Relaxed crystal structures

K2Sn2Se5 (C2/c), relaxed in r2SCAN+rVV10:
{"group": "C2/c", "cell": {"a": 11.544, "b": 8.086, "c": 12.033, "beta": 108.19}, "sites": [["K", "8f", 0.2331, 0.1659, 0.3198], ["Sn", "8f", 0.0945, 0.3453, 0.9409], ["Se", "4e", 0, 0.8281, 0.25], ["Se", "8f", 0.0205, 0.3627, 0.1219], ["Se", "8f", 0.1945, 0.0424, 0.0393]]}

KTh2Se6 (Immm), relaxed in r2SCAN+rVV10:
{"group": "Immm", "cell": {"a": 4.215, "b": 5.564, "c": 21.821}, "sites": [["K", "2a", 0, 0, 0], ["Th", "4j", 0, 0.5, 0.1764], ["Se", "4i", 0, 0, 0.2275], ["Se", "8l", 0.5, 0.2544, 0.1011]]}

KAu3Se2 (P-3m1), relaxed in r2SCAN+rVV10:
{"group": "P-3m1", "cell": {"a": 5.954, "c": 5.265}, "sites": [["K", "1b", 0, 0, 0.5], ["Au", "3e", 0.5, 0, 0], ["Se", "2d", "1/3", "2/3", 0.3374]]}

KGaSn2Se6 (P1), relaxed in r2SCAN+rVV10:
{"group": "P1", "cell": {"a": 6.819, "b": 6.83, "c": 6.738, "alpha": 101.68, "beta": 98.3, "gamma": 100.22}, "sites": [["K", "1a", 0, 0, 0], ["Ga", "1a", 0.1596, 0.4485, 0.5992], ["Sn", "1a", 0.5854, 0.1839, 0.4662], ["Sn", "1a", 0.433, 0.5941, 0.169], ["Se", "1a", 0.3969, 0.7252, 0.8436], ["Se", "1a", 0.8554, 0.4298, 0.7445], ["Se", "1a", 0.7283, 0.8585, 0.4124], ["Se", "1a", 0.5418, 0.2511, 0.1045], ["Se", "1a", 0.091, 0.5392, 0.2737], ["Se", "1a", 0.2381, 0.1147, 0.5592]]}

KInSn2Se6 (P1), relaxed in r2SCAN+rVV10:
{"group": "P1", "cell": {"a": 6.87, "b": 6.829, "c": 6.958, "alpha": 97.99, "beta": 101.21, "gamma": 100.36}, "sites": [["K", "1a", 0, 0, 0], ["In", "1a", 0.1702, 0.4546, 0.5783], ["Sn", "1a", 0.5872, 0.1658, 0.444], ["Sn", "1a", 0.4417, 0.5966, 0.151], ["Se", "1a", 0.4229, 0.7436, 0.8369], ["Se", "1a", 0.8478, 0.4008, 0.7242], ["Se", "1a", 0.7312, 0.8449, 0.4048], ["Se", "1a", 0.5427, 0.2542, 0.0943], ["Se", "1a", 0.0937, 0.549, 0.2268], ["Se", "1a", 0.2447, 0.0942, 0.5282]]}

KGaGe2Se6 (P1), relaxed in r2SCAN+rVV10:
{"group": "P1", "cell": {"a": 6.605, "b": 6.549, "c": 6.642, "alpha": 98.78, "beta": 100.95, "gamma": 100.73}, "sites": [["K", "1a", 0, 0, 0], ["Ga", "1a", 0.1814, 0.4602, 0.5933], ["Ge", "1a", 0.5947, 0.189, 0.452], ["Ge", "1a", 0.4426, 0.612, 0.1717], ["Se", "1a", 0.4179, 0.7417, 0.8588], ["Se", "1a", 0.8612, 0.4126, 0.7229], ["Se", "1a", 0.7238, 0.8713, 0.4093], ["Se", "1a", 0.5549, 0.2866, 0.1186], ["Se", "1a", 0.1118, 0.5619, 0.2576], ["Se", "1a", 0.2702, 0.1204, 0.5499]]}

KPt2Se3 (R-3m), relaxed in r2SCAN+rVV10:
{"group": "R-3m", "cell": {"a": 7.379, "c": 18.996}, "sites": [["K", "6c", 0, 0, 0.2008], ["Pt", "3a", 0, 0, 0], ["Pt", "9e", 0.5, 0, 0], ["Se", "18h", 0.1707, 0.8293, 0.0663]]}

KGaSn2Se6 (P1), relaxed in r2SCAN+rVV10:
{"group": "P1", "cell": {"a": 13.554, "b": 6.829, "c": 6.786, "alpha": 100.87, "beta": 99.99, "gamma": 99.32}, "sites": [["K", "1a", 0, 0, 0], ["K", "1a", 0.5124, -0.0024, 0.0165], ["Ga", "1a", 0.0823, 0.4443, 0.6016], ["Sn", "1a", 0.5954, 0.4327, 0.6107], ["Sn", "1a", 0.2972, 0.1671, 0.465], ["Ga", "1a", 0.8078, 0.1704, 0.466], ["Sn", "1a", 0.2219, 0.5882, 0.1725], ["Sn", "1a", 0.7408, 0.5861, 0.1972], ["Se", "1a", 0.2057, 0.7162, 0.8454], ["Se", "1a", 0.7127, 0.7321, 0.8746], ["Se", "1a", 0.4327, 0.4141, 0.7538], ["Se", "1a", 0.9297, 0.4065, 0.7327], ["Se", "1a", 0.3732, 0.8467, 0.4184], ["Se", "1a", 0.8757, 0.8624, 0.4418], ["Se", "1a", 0.2819, 0.2485, 0.1115], ["Se", "1a", 0.781, 0.2358, 0.1249], ["Se", "1a", 0.0518, 0.5363, 0.2733], ["Se", "1a", 0.5595, 0.5404, 0.2704], ["Se", "1a", 0.1264, 0.1106, 0.5605], ["Se", "1a", 0.6416, 0.0893, 0.5552]]}
